Relaxed point defects in Tl2Ca2O5 (Cmc21)

Each is one defect in a periodic cell, named by the atoms that it adds and removes. Nearby atoms may have rearranged, and its site needn't be the most stable one. Unless it was free, the lattice is the bulk crystal's, which may come from another functional.

Ca in place of one O atom (Ca21O49Tl20, charge -1, atomic moments summing to 0.9 μB), relaxed in r2SCAN:
90
Lattice="-8.4128 -5.622 0 8.4128 -5.622 0 0 0 13.4348" pbc="T T T"
Tl -5.003 -5.579 0.09
Tl 5.005 -5.577 0.087
O -3.338 -3.91 0.53
O 0 -3.857 0.471
O 3.337 -3.91 0.53
O -1.785 -9.673 0.965
O 1.786 -9.674 0.96
Ca 0.001 -8.128 1.444
Ca -1.664 -2.475 1.446
Ca 1.665 -2.475 1.446
Ca -3.379 -8.125 1.557
Ca 3.379 -8.124 1.558
O -1.677 -6.474 1.939
O 1.678 -6.474 1.94
O 0.001 -0.901 1.887
O -5.031 -6.527 1.982
O 5.033 -6.526 1.979
Ca -6.738 -5.256 3.226
Ca 6.738 -5.255 3.225
O 0.001 -9.292 3.347
O -1.671 -3.721 3.315
O 1.671 -3.721 3.315
Ca -3.335 -5.313 3.419
Ca 0 -5.312 3.383
Ca 3.335 -5.312 3.418
O -4.991 -3.743 3.397
O 4.992 -3.743 3.398
O -5.065 -6.628 4.728
O 5.064 -6.629 4.727
O -0.001 -1.008 4.733
O -1.703 -6.604 4.759
O 1.702 -6.604 4.76
Tl -3.402 -8.258 5.12
Tl 0 -8.265 5.107
Tl 3.402 -8.259 5.119
Tl -1.661 -2.612 5.095
Tl 1.661 -2.612 5.094
O -1.666 -9.837 5.939
O 1.666 -9.837 5.938
O -3.334 -4.168 5.94
O 3.334 -4.168 5.939
O 0 -4.128 5.935
Tl -5.048 -5.699 6.664
Tl -1.659 -5.679 6.699
Tl 1.659 -5.679 6.699
Tl 5.048 -5.699 6.663
Tl 0 -0.05 6.708
O -3.419 -7.365 7.118
O 0 -7.428 7.089
O 3.421 -7.366 7.118
O -1.668 -1.689 7.195
O 1.668 -1.689 7.194
Ca -1.834 -8.74 7.988
Ca 1.834 -8.74 7.985
Ca -3.334 -3.158 8.133
Ca 3.334 -3.158 8.133
Ca 0 -3.044 8.144
O -5.021 -4.8 8.605
O 5.02 -4.801 8.604
O -1.646 -4.681 8.566
O 1.646 -4.68 8.566
O 0 -10.301 8.732
O -1.588 -7.388 9.742
O 1.587 -7.385 9.736
O -4.932 -7.614 10.01
O 4.931 -7.615 10.012
Ca -3.261 -5.98 10.082
Ca 3.262 -5.979 10.08
Ca 0 -5.709 10.061
O 0 -1.806 10.053
Ca 0.002 -8.703 10.221
Ca -6.518 -6.062 10.156
Ca 6.518 -6.062 10.154
O -1.646 -4.587 11.444
O 1.648 -4.588 11.443
O -4.777 -4.846 11.507
O 4.779 -4.844 11.505
Tl -3.338 -3.044 11.864
Tl 3.338 -3.043 11.863
Tl 0.001 -2.907 11.882
Tl -1.931 -8.74 12.12
Tl 1.937 -8.74 12.117
O -1.771 -1.505 12.581
O 1.772 -1.502 12.582
O 0.001 -6.977 12.677
O -3.372 -7.157 12.773
O 3.373 -7.157 12.778
Tl 0 -11.062 13.367
Tl -1.655 -5.558 13.423
Tl 1.656 -5.558 13.423

Ca in place of one Tl atom (Ca21O50Tl19, charge -1), loosely relaxed in r2SCAN:
90
Lattice="-8.4128 -5.622 0 8.4128 -5.622 0 0 0 13.4348" pbc="T T T"
Tl 0 -11.124 0
O -1.692 -9.441 0.449
O 1.69 -9.441 0.45
O -3.365 -3.809 0.446
O -0.001 -3.812 0.448
O 3.364 -3.809 0.446
Ca -3.363 -8.056 1.458
Ca -0.001 -8.086 1.483
Ca 3.362 -8.057 1.458
Ca -1.687 -2.442 1.457
Ca 1.686 -2.443 1.456
O -5.046 -6.431 1.898
O -1.687 -6.422 1.903
O 1.686 -6.422 1.903
O 5.044 -6.432 1.898
O 0 -0.842 1.886
O 0.002 -9.373 3.245
O -5.032 -3.7 3.308
O -1.676 -3.707 3.309
O 1.681 -3.707 3.309
O 5.036 -3.7 3.308
Ca -6.755 -5.261 3.438
Ca 6.76 -5.26 3.44
Ca -3.362 -5.298 3.476
Ca 0.003 -5.312 3.474
Ca 3.366 -5.298 3.476
O -5.044 -6.651 4.747
O 5.043 -6.651 4.747
O -1.698 -6.624 4.748
O 1.699 -6.625 4.749
O -0.001 -1.03 4.741
Tl -3.333 -8.294 5.139
Tl 3.333 -8.295 5.139
Tl -1.69 -2.68 5.137
Tl 1.69 -2.679 5.136
Ca 0 -8.314 5.161
O -1.687 -9.845 5.943
O 1.687 -9.844 5.944
O -3.368 -4.212 5.929
O 0.001 -4.197 5.93
O 3.369 -4.211 5.929
Tl -1.654 -5.781 6.73
Tl 1.656 -5.781 6.729
Tl -5.055 -5.737 6.707
Tl 5.055 -5.737 6.707
Tl 0.001 -0.111 6.701
O -3.371 -7.432 7.191
O 3.372 -7.432 7.191
O -1.679 -1.805 7.18
O 1.68 -1.805 7.18
O 0 -7.369 7.347
Ca -1.664 -8.795 8.169
Ca 1.664 -8.795 8.169
Ca -3.368 -3.191 8.157
Ca 0 -3.188 8.16
Ca 3.369 -3.19 8.157
O -0.001 -10.454 8.634
O -5.047 -4.822 8.633
O -1.69 -4.807 8.628
O 1.691 -4.807 8.628
O 5.047 -4.822 8.633
O -1.702 -7.552 10.048
O 1.702 -7.551 10.048
O -5.053 -7.549 10.026
O 5.053 -7.549 10.026
O 0 -1.926 10.027
Ca -3.37 -5.951 10.149
Ca 0 -5.977 10.106
Ca 3.37 -5.951 10.149
Ca -6.731 -5.951 10.152
Ca 6.732 -5.951 10.153
O 0.001 -10.235 11.472
O -5.045 -4.615 11.466
O -1.681 -4.616 11.464
O 1.682 -4.616 11.464
O 5.046 -4.615 11.466
Tl 0 -2.951 11.847
Tl -3.363 -2.946 11.849
Tl 3.364 -2.946 11.849
Tl -1.682 -8.565 11.864
Tl 1.683 -8.565 11.864
O -3.369 -7.032 12.649
O 0 -7.037 12.646
O 3.369 -7.032 12.649
O -1.683 -1.412 12.641
O 1.683 -1.412 12.641
Tl -5.042 -5.5 13.431
Tl -1.676 -5.504 13.429
Tl 1.675 -5.504 13.429
Tl 5.042 -5.5 13.431

Tl in place of one O atom (Ca20O49Tl21, charge +1), loosely relaxed in r2SCAN:
90
Lattice="-8.4128 -5.622 0 8.4128 -5.622 0 0 0 13.4348" pbc="T T T"
Tl -1.712 -5.43 0.023
Tl 1.711 -5.431 0.023
O -1.801 -9.185 0.394
O 1.799 -9.188 0.395
O -3.364 -3.777 0.457
O 0 -3.835 0.515
O 3.36 -3.777 0.457
Tl -0.001 -10.906 0.883
Ca -0.001 -7.904 1.423
Ca -3.433 -7.98 1.479
Ca 3.431 -7.98 1.478
Ca -1.662 -2.44 1.51
Ca 1.661 -2.439 1.51
O -5.124 -6.352 1.869
O -1.714 -6.376 1.926
O 1.713 -6.376 1.927
O 5.123 -6.351 1.868
O 0 -1.137 2.475
O 0 -9.397 3.186
O -5.067 -3.705 3.297
O -1.715 -3.722 3.343
O 1.715 -3.722 3.343
O 5.067 -3.705 3.297
Ca -3.365 -5.273 3.42
Ca 0 -5.252 3.435
Ca 3.364 -5.273 3.419
Ca -6.706 -5.347 3.601
Ca 6.705 -5.347 3.601
O -5.057 -6.691 4.721
O -1.651 -6.657 4.733
O 1.649 -6.657 4.734
O 5.056 -6.691 4.72
O -0.001 -1.084 4.957
Tl -3.343 -8.311 5.106
Tl -0.001 -8.323 5.056
Tl 3.342 -8.311 5.106
Tl -1.675 -2.701 5.18
Tl 1.673 -2.7 5.179
O -1.671 -9.853 5.905
O 1.67 -9.853 5.905
O -3.341 -4.237 5.897
O 3.339 -4.237 5.897
O 0 -4.185 5.956
Tl -4.997 -5.756 6.635
Tl 4.996 -5.755 6.634
Tl -1.661 -5.789 6.708
Tl 1.661 -5.789 6.708
Tl 0.001 -0.078 6.786
O 3.354 -7.45 7.123
O -3.354 -7.45 7.124
O 0 -7.468 7.155
O -1.734 -1.776 7.348
O 1.733 -1.776 7.349
Ca -3.405 -3.261 8.106
Ca 3.404 -3.26 8.106
Ca -1.692 -8.78 8.18
Ca 1.691 -8.78 8.18
Ca 0 -3.251 8.156
O -5.037 -4.839 8.541
O 5.035 -4.838 8.54
O -1.689 -4.845 8.611
O 1.687 -4.845 8.611
O 0 -10.421 8.703
Ca -6.549 -6.262 9.534
Ca 6.548 -6.263 9.525
O -4.872 -7.64 9.969
O 4.871 -7.64 9.968
O -1.654 -7.505 10.024
O 1.655 -7.505 10.025
O -0.002 -1.917 10.014
Ca -3.35 -5.891 10.2
Ca 0 -5.909 10.2
Ca 3.35 -5.889 10.201
O -5.073 -4.566 11.425
O 5.072 -4.565 11.425
O -1.673 -4.559 11.461
O 1.673 -4.558 11.461
Tl -0.007 -11.022 11.604
Tl -1.809 -8.396 11.866
Tl 1.809 -8.398 11.867
Tl 0 -2.966 11.894
Tl -3.336 -2.895 11.866
Tl 3.335 -2.896 11.866
O -3.422 -6.912 12.619
O 0 -6.932 12.621
O 3.42 -6.911 12.62
O -1.637 -1.425 12.601
O 1.636 -1.418 12.595
Tl -5.133 -5.429 13.392
Tl 5.133 -5.428 13.392

Tl in place of one O atom (Ca20O49Tl21, charge +3), loosely relaxed in r2SCAN:
90
Lattice="-8.4128 -5.622 0 8.4128 -5.622 0 0 0 13.4348" pbc="T T T"
Tl -1.682 -5.435 0.023
Tl 1.682 -5.436 0.023
O -1.596 -9.394 0.42
O 1.599 -9.391 0.418
O -3.366 -3.745 0.431
O 3.366 -3.745 0.431
O 0.001 -3.808 0.528
Tl 0.003 -10.976 0.671
Ca -3.369 -8.024 1.476
Ca 3.371 -8.023 1.475
Ca 0.001 -7.914 1.493
Ca -1.692 -2.436 1.524
Ca 1.694 -2.436 1.524
O -5.062 -6.375 1.864
O -1.707 -6.385 1.91
O 1.709 -6.385 1.91
O 5.064 -6.374 1.863
O 0.001 -0.969 2.291
O 0 -9.366 3.248
O -5.065 -3.7 3.309
O -1.697 -3.704 3.338
O 1.696 -3.704 3.338
O 5.063 -3.7 3.31
Ca -3.353 -5.273 3.435
Ca 3.351 -5.273 3.434
Ca -0.001 -5.247 3.459
Ca -6.711 -5.311 3.585
Ca 6.709 -5.311 3.583
O -5.07 -6.686 4.711
O 5.067 -6.685 4.709
O -1.659 -6.643 4.744
O 1.655 -6.642 4.744
O -0.002 -1.1 4.88
Tl -3.348 -8.293 5.106
Tl -0.002 -8.304 5.085
Tl 3.345 -8.293 5.106
Tl -1.674 -2.697 5.185
Tl 1.671 -2.697 5.184
O -1.66 -9.879 5.933
O 1.658 -9.878 5.933
O -3.333 -4.223 5.891
O 3.33 -4.222 5.892
O -0.001 -4.162 5.989
Tl -4.985 -5.739 6.611
Tl 4.982 -5.737 6.608
Tl -1.658 -5.78 6.719
Tl 1.656 -5.78 6.719
Tl 0 -0.084 6.744
O -3.361 -7.451 7.122
O 3.36 -7.451 7.121
O -0.001 -7.465 7.153
O -1.707 -1.756 7.345
O 1.706 -1.754 7.348
Ca -3.403 -3.264 8.092
Ca 3.399 -3.263 8.093
Ca -1.693 -8.78 8.173
Ca 1.691 -8.78 8.172
Ca -0.001 -3.24 8.194
O -5.003 -4.844 8.535
O 4.999 -4.843 8.533
O -1.686 -4.836 8.625
O 1.684 -4.836 8.625
O -0.002 -10.433 8.722
Ca -6.495 -6.271 9.441
Ca 6.492 -6.274 9.432
O -4.891 -7.657 10.008
O 4.888 -7.657 10.006
O -1.654 -7.511 10.023
O 1.654 -7.512 10.023
O -0.003 -1.806 10.098
Ca -3.323 -5.9 10.189
Ca 0 -5.917 10.194
Ca 3.322 -5.899 10.19
Tl -0.011 -10.961 11.36
O -5.079 -4.586 11.462
O 5.082 -4.585 11.461
O -1.656 -4.535 11.488
O 1.657 -4.535 11.488
Tl -1.776 -8.434 11.87
Tl 1.779 -8.436 11.868
Tl -3.352 -2.917 11.87
Tl 3.353 -2.918 11.871
Tl 0.001 -2.904 11.95
O -3.355 -7 12.645
O 0.001 -6.994 12.639
O 3.356 -6.997 12.645
O -1.507 -1.243 12.737
O 1.504 -1.234 12.735
Tl -5.072 -5.481 13.396
Tl 5.075 -5.481 13.395

Tl in place of one O atom (Ca20O49Tl21, charge +5), loosely relaxed in r2SCAN:
90
Lattice="-8.4128 -5.622 0 8.4128 -5.622 0 0 0 13.4348" pbc="T T T"
Tl 0 -11.135 0.013
Tl -5.038 -5.498 0.038
Tl 5.039 -5.499 0.038
Tl 1.671 -5.45 0.057
Tl -1.669 -5.45 0.058
O 0.001 -3.801 0.433
O -1.623 -9.534 0.509
O 1.623 -9.534 0.508
O -3.353 -3.789 0.453
O 3.354 -3.789 0.453
Ca 0.001 -8.082 1.526
Ca -3.375 -8.049 1.472
Ca 3.377 -8.048 1.47
Ca -1.665 -2.435 1.481
Ca 1.667 -2.434 1.48
O 1.68 -6.45 1.912
O -5.029 -6.434 1.908
O -1.678 -6.45 1.912
O 5.032 -6.434 1.908
O 0.001 -0.84 1.927
O -1.696 -3.763 3.293
O 1.697 -3.764 3.29
O -5.08 -3.707 3.316
O 5.082 -3.707 3.318
O -0.001 -9.359 3.362
Ca -6.755 -5.324 3.36
Ca -3.39 -5.282 3.408
Ca 0 -5.328 3.449
Ca 3.391 -5.283 3.407
Ca 6.755 -5.326 3.359
O 0.001 -1.118 4.63
O -5.103 -6.609 4.693
O 5.101 -6.608 4.692
O -1.589 -6.748 4.894
O 1.588 -6.749 4.896
Tl -3.493 -8.226 5.026
Tl 3.49 -8.228 5.026
Tl -1.657 -2.663 5.069
Tl 1.655 -2.663 5.067
Tl -0.001 -8.41 5.23
O -3.333 -4.201 5.942
O 0.001 -4.192 5.943
O 3.331 -4.198 5.941
O -1.583 -9.934 6.094
O 1.589 -9.928 6.085
Tl 0.002 -0.194 6.587
Tl -5.059 -5.724 6.681
Tl -1.689 -5.667 6.694
Tl 1.69 -5.666 6.694
Tl 5.061 -5.724 6.681
O -3.581 -7.385 7.028
O 3.582 -7.384 7.028
O -1.609 -1.71 7.18
O 1.607 -1.706 7.183
O 0 -7.932 7.62
Ca -2.204 -8.699 7.963
Ca 2.203 -8.698 7.961
Ca -3.2 -3.18 8.17
Ca 3.2 -3.179 8.17
Ca -0.001 -3.149 8.159
O -1.636 -4.865 8.626
O 1.636 -4.864 8.626
O -4.974 -4.846 8.642
O 4.972 -4.846 8.642
Tl 0.001 -8.872 9.568
O -1.702 -7.611 10.029
O 1.703 -7.611 10.029
O 0.001 -1.878 10.004
O -4.945 -7.619 10.055
O 4.947 -7.618 10.055
Ca -3.352 -5.917 10.204
Ca 3.354 -5.917 10.204
Ca 0.001 -5.802 10.22
Ca -6.578 -6.077 10.308
Ca 6.58 -6.077 10.309
O 0.002 -10.281 11.084
O -5.073 -4.597 11.524
O -1.668 -4.619 11.493
O 1.671 -4.619 11.492
O 5.077 -4.596 11.525
Tl 0.002 -2.91 11.849
Tl -3.353 -2.976 11.88
Tl 3.355 -2.976 11.881
Tl -1.825 -8.48 12.033
Tl 1.828 -8.481 12.032
O 0.001 -7.159 12.563
O -1.628 -1.327 12.615
O 1.63 -1.324 12.615
O -3.37 -7.001 12.66
O 3.371 -7 12.66

Tl in place of one O atom (Ca20O49Tl21, charge -1), loosely relaxed in r2SCAN:
90
Lattice="-8.4128 -5.622 0 8.4128 -5.622 0 0 0 13.4348" pbc="T T T"
Tl -1.67 -5.463 0.027
Tl 5.156 -5.421 0.028
Tl 1.709 -5.408 0.086
Tl -0.028 -11.118 0.43
O 1.759 -9.284 0.465
O -3.358 -3.873 0.538
O 3.395 -3.891 0.587
O 0.003 -3.828 0.558
O -1.743 -9.642 1.062
Ca -0.025 -8.042 1.446
Ca -3.368 -8.061 1.454
Ca 3.409 -8.029 1.502
Ca -1.68 -2.466 1.515
Ca 1.709 -2.457 1.511
O 5.067 -6.46 1.92
O -5.076 -6.393 1.886
O -1.691 -6.44 1.939
O 1.693 -6.437 1.975
O 0.019 -0.994 2.273
O 0.063 -9.318 3.33
Ca 6.683 -5.198 3.305
O -5.057 -3.724 3.324
O -1.705 -3.742 3.336
O 1.67 -3.733 3.341
O 4.954 -3.656 3.348
Ca -3.366 -5.292 3.376
Ca -0.01 -5.295 3.406
Ca 3.337 -5.287 3.382
Ca -6.733 -5.323 3.502
O -5.105 -6.659 4.706
O 5.068 -6.659 4.706
O -1.673 -6.608 4.774
O 1.665 -6.621 4.751
O -0.014 -1.076 4.846
Tl -3.369 -8.272 5.125
Tl -0.006 -8.277 5.121
Tl 3.332 -8.284 5.108
Tl -1.694 -2.665 5.141
Tl 1.662 -2.688 5.161
O -1.711 -9.801 5.921
O -3.36 -4.194 5.894
O 3.314 -4.224 5.918
O -0.015 -4.148 5.949
O 1.692 -9.826 5.951
Tl -5.03 -5.717 6.619
Tl 5.018 -5.724 6.618
Tl 1.659 -5.751 6.711
Tl -1.684 -5.749 6.745
Tl -0.047 -0.053 6.699
O -3.391 -7.414 7.109
O 3.331 -7.412 7.139
O 0.005 -7.444 7.153
O 1.721 -1.767 7.325
O -1.745 -1.727 7.338
Ca 3.403 -3.262 8.103
Ca -3.43 -3.21 8.092
Ca -0.024 -3.202 8.138
Ca 1.685 -8.775 8.21
Ca -1.72 -8.735 8.194
O -5.049 -4.822 8.548
O 1.661 -4.819 8.618
O 5.03 -4.836 8.551
O -1.714 -4.706 8.575
O -0.02 -10.416 8.658
Ca -6.524 -6.368 9.468
Ca 6.491 -6.28 9.629
O -1.682 -7.286 9.817
O -4.825 -7.651 9.936
O 4.819 -7.659 9.976
O -0.02 -1.897 9.988
O 1.611 -7.52 10.07
Ca -3.346 -5.867 10.175
Ca -0.025 -5.857 10.209
Ca 3.297 -5.911 10.181
Tl 0.217 -10.488 11.208
O 4.872 -4.71 11.441
O 1.66 -4.551 11.475
O -5.022 -4.543 11.482
O -1.648 -4.529 11.481
Tl -1.739 -8.448 11.725
Tl 3.411 -3.005 11.848
Tl -3.316 -2.93 11.902
Tl 0.049 -2.87 11.915
Tl 1.866 -8.311 11.981
O -3.327 -7.007 12.646
O 1.858 -1.641 12.642
O -1.711 -1.517 12.624
O 3.437 -6.966 12.709
O 0.081 -6.874 12.719
Tl -5.094 -5.498 13.394

Tl in place of one O atom (Ca20O49Tl21, charge -3), loosely relaxed in r2SCAN:
90
Lattice="-8.4128 -5.622 0 8.4128 -5.622 0 0 0 13.4348" pbc="T T T"
Tl -5.096 -5.507 0.075
Tl -1.689 -5.465 0.083
Tl 1.692 -5.467 0.084
Tl 5.101 -5.505 0.075
O 0 -3.832 0.497
O -3.358 -3.923 0.566
O 3.358 -3.924 0.569
O -1.796 -9.64 1.012
O 1.798 -9.642 1.012
Ca -1.656 -2.435 1.438
Ca 1.657 -2.436 1.437
Ca 0.001 -8.123 1.49
Ca -3.419 -8.087 1.566
Ca 3.42 -8.085 1.569
O 0.001 -0.894 1.88
O -5.069 -6.511 1.982
O -1.698 -6.492 2.013
O 1.697 -6.493 2.016
O 5.072 -6.511 1.983
Ca -6.733 -5.242 3.185
Ca 6.733 -5.241 3.185
O -1.67 -3.74 3.286
O 1.669 -3.74 3.287
O 0 -9.297 3.372
Ca -3.346 -5.322 3.421
Ca -0.001 -5.325 3.412
Ca 3.346 -5.32 3.42
O -4.967 -3.736 3.375
O 4.967 -3.735 3.374
O -0.002 -1.057 4.645
O -5.054 -6.65 4.721
O 5.052 -6.651 4.72
O -1.699 -6.601 4.774
O 1.698 -6.6 4.776
Tl -3.383 -8.271 5.126
Tl -0.001 -8.258 5.12
Tl 3.382 -8.271 5.127
Tl -1.688 -2.656 5.072
Tl 1.686 -2.656 5.073
O -1.742 -9.793 5.886
O 1.74 -9.793 5.886
O -3.351 -4.214 5.936
O -0.001 -4.17 5.919
O 3.351 -4.214 5.935
Tl -0.001 -0.093 6.559
Tl -5.067 -5.728 6.666
Tl -1.671 -5.695 6.72
Tl 1.671 -5.695 6.721
Tl 5.066 -5.728 6.666
O -0.001 -7.428 7.087
O -1.711 -1.789 7.14
O 1.711 -1.789 7.14
O -3.401 -7.368 7.153
O 3.402 -7.368 7.154
Ca -1.779 -8.764 8.019
Ca 1.779 -8.764 8.017
Ca -3.366 -3.181 8.129
Ca 3.366 -3.18 8.128
Ca 0 -3.064 8.129
O -0.002 -10.401 8.475
O -5.038 -4.813 8.599
O 5.037 -4.814 8.599
O -1.652 -4.694 8.587
O 1.652 -4.694 8.587
O -1.555 -7.422 9.758
O 1.554 -7.421 9.753
O -4.905 -7.591 9.974
O 4.903 -7.59 9.976
O 0 -1.808 10.014
Ca -3.26 -5.981 10.1
Ca 3.26 -5.978 10.099
Ca -0.001 -5.801 10.094
Ca -6.519 -6.067 10.158
Ca 6.52 -6.065 10.159
Tl 0.004 -9.098 10.371
O -1.662 -4.587 11.441
O 1.664 -4.586 11.44
O -4.865 -4.769 11.456
O 4.87 -4.764 11.455
Tl -3.38 -3.06 11.832
Tl 3.381 -3.06 11.833
Tl 0.001 -2.931 11.847
Tl -1.898 -8.474 12.206
Tl 1.908 -8.473 12.209
O -1.824 -1.619 12.546
O 1.827 -1.615 12.547
O -3.472 -6.989 12.816
O 3.475 -6.979 12.826
O 0 -6.826 12.861
Tl 0.001 -11.066 13.261

Tl in place of one O atom (Ca20O49Tl21, charge +2, atomic moments summing to 0.8 μB), loosely relaxed in r2SCAN:
90
Lattice="-8.4128 -5.622 0 8.4128 -5.622 0 0 0 13.4348" pbc="T T T"
Tl -1.709 -5.44 0.017
Tl 1.707 -5.441 0.017
O -1.719 -9.262 0.421
O 1.718 -9.263 0.422
O -3.376 -3.77 0.44
O 3.373 -3.77 0.44
O 0 -3.833 0.512
Tl 0 -10.82 0.904
Ca -3.406 -7.997 1.48
Ca 3.405 -7.996 1.48
Ca 0 -7.869 1.46
Ca -1.682 -2.442 1.492
Ca 1.681 -2.441 1.491
O -5.102 -6.361 1.869
O -1.717 -6.366 1.922
O 1.716 -6.366 1.923
O 5.102 -6.36 1.868
O 0 -1.081 2.397
O 0 -9.391 3.194
O -5.064 -3.699 3.306
O -1.704 -3.697 3.337
O 1.703 -3.696 3.337
O 5.064 -3.699 3.307
Ca -3.356 -5.264 3.427
Ca 3.354 -5.264 3.427
Ca 0 -5.236 3.447
Ca -6.693 -5.33 3.613
Ca 6.692 -5.33 3.613
O -5.056 -6.684 4.723
O 5.054 -6.684 4.722
O -1.651 -6.647 4.734
O 1.648 -6.647 4.734
O -0.001 -1.091 4.911
Tl -3.346 -8.299 5.107
Tl -0.001 -8.313 5.06
Tl 3.344 -8.3 5.107
Tl -1.678 -2.697 5.185
Tl 1.676 -2.696 5.184
O -1.659 -9.862 5.903
O 1.658 -9.862 5.903
O -3.338 -4.23 5.895
O 3.336 -4.229 5.894
O -0.001 -4.174 5.968
Tl -4.991 -5.749 6.632
Tl 4.989 -5.749 6.63
Tl -1.658 -5.784 6.712
Tl 1.657 -5.784 6.712
Tl 0 -0.088 6.757
O -3.356 -7.451 7.122
O 0 -7.465 7.149
O 3.356 -7.451 7.12
O -1.717 -1.764 7.332
O 1.715 -1.763 7.333
Ca -3.397 -3.255 8.104
Ca 3.395 -3.254 8.104
Ca -1.689 -8.778 8.171
Ca 1.688 -8.778 8.171
Ca 0 -3.242 8.176
O -5.021 -4.833 8.532
O 5.019 -4.832 8.531
O -1.685 -4.842 8.616
O 1.684 -4.842 8.616
O -0.001 -10.436 8.685
Ca -6.52 -6.246 9.505
Ca 6.519 -6.248 9.498
O -4.883 -7.643 9.98
O 4.881 -7.642 9.979
O -1.655 -7.519 10.027
O 1.655 -7.52 10.027
O -0.002 -1.871 10.056
Ca -3.336 -5.902 10.195
Ca 0 -5.926 10.196
Ca 3.336 -5.901 10.195
O -5.086 -4.58 11.434
O 5.087 -4.58 11.433
O -1.674 -4.562 11.468
O 1.674 -4.562 11.467
Tl -0.006 -11.073 11.58
Tl -1.786 -8.431 11.869
Tl 1.786 -8.433 11.869
Tl 0 -2.979 11.905
Tl -3.345 -2.899 11.86
Tl 3.344 -2.9 11.861
O -3.39 -6.959 12.629
O 0 -6.965 12.628
O 3.389 -6.957 12.63
O -1.602 -1.382 12.637
O 1.601 -1.376 12.632
Tl -5.107 -5.454 13.391
Tl 5.107 -5.454 13.39

Tl in place of one O atom (Ca20O49Tl21, charge +4, atomic moments summing to 0.9 μB), relaxed in r2SCAN:
90
Lattice="-8.4128 -5.622 0 8.4128 -5.622 0 0 0 13.4348" pbc="T T T"
Tl -1.657 -5.477 0.026
Tl 1.66 -5.477 0.025
Tl 0.001 -11.153 0.068
Tl -5.032 -5.516 0.056
Tl 5.035 -5.516 0.055
O 0.001 -3.814 0.437
O -3.366 -3.822 0.466
O 3.368 -3.822 0.465
O -1.657 -9.516 0.556
O 1.659 -9.516 0.556
Ca -3.36 -8.057 1.479
Ca 0.002 -8.06 1.516
Ca 3.363 -8.057 1.479
Ca -1.681 -2.453 1.471
Ca 1.684 -2.453 1.471
O -5.032 -6.446 1.929
O -1.682 -6.429 1.905
O 1.685 -6.428 1.905
O 5.035 -6.445 1.928
O 0.001 -0.836 1.942
O -5.06 -3.705 3.32
O -1.688 -3.719 3.311
O 1.689 -3.72 3.31
O 5.061 -3.705 3.32
O 0 -9.32 3.364
Ca -6.737 -5.297 3.408
Ca -3.362 -5.279 3.421
Ca 0 -5.287 3.421
Ca 3.363 -5.279 3.421
Ca 6.737 -5.297 3.408
O 0 -1.06 4.643
O -5.098 -6.593 4.722
O 5.096 -6.594 4.721
O -1.699 -6.647 4.764
O 1.698 -6.647 4.764
Tl -3.472 -8.219 5.043
Tl 3.471 -8.219 5.043
Tl -0.001 -8.284 5.15
Tl -1.658 -2.642 5.1
Tl 1.656 -2.643 5.1
O -3.35 -4.157 5.949
O 3.349 -4.154 5.949
O -1.599 -9.895 6.019
O 1.601 -9.892 6.016
O 0 -4.169 5.954
Tl 0 -0.126 6.628
Tl -5.065 -5.693 6.699
Tl -1.665 -5.678 6.658
Tl 1.666 -5.678 6.658
Tl 5.065 -5.692 6.699
O -3.542 -7.34 7.067
O 3.542 -7.34 7.067
O -0.001 -7.483 7.199
O -1.6 -1.703 7.183
O 1.6 -1.702 7.183
Ca -2.062 -8.637 7.909
Ca 2.062 -8.637 7.909
Ca -3.246 -3.192 8.16
Ca 0 -3.161 8.188
Ca 3.246 -3.192 8.161
O -1.658 -4.875 8.622
O 1.658 -4.876 8.621
O -5.022 -4.787 8.635
O 5.022 -4.787 8.636
Tl 0 -9.386 9.533
O -1.574 -7.76 10.007
O 1.575 -7.761 10.006
O 0 -1.854 10.035
O -4.931 -7.622 10.053
O 4.931 -7.622 10.052
Ca -3.316 -5.954 10.175
Ca 0.001 -5.952 10.151
Ca 3.318 -5.953 10.172
Ca -6.556 -6.112 10.369
Ca 6.556 -6.113 10.366
O 0.003 -10.266 11.541
O -5.049 -4.634 11.533
O -1.667 -4.648 11.462
O 1.669 -4.647 11.461
O 5.052 -4.634 11.533
Tl 0.001 -2.956 11.843
Tl -3.37 -3.004 11.884
Tl 3.372 -3.004 11.884
Tl -1.766 -8.523 12.034
Tl 1.769 -8.523 12.033
O 0.001 -7.098 12.634
O -3.348 -7.041 12.636
O 3.349 -7.041 12.637
O -1.68 -1.408 12.642
O 1.681 -1.407 12.643
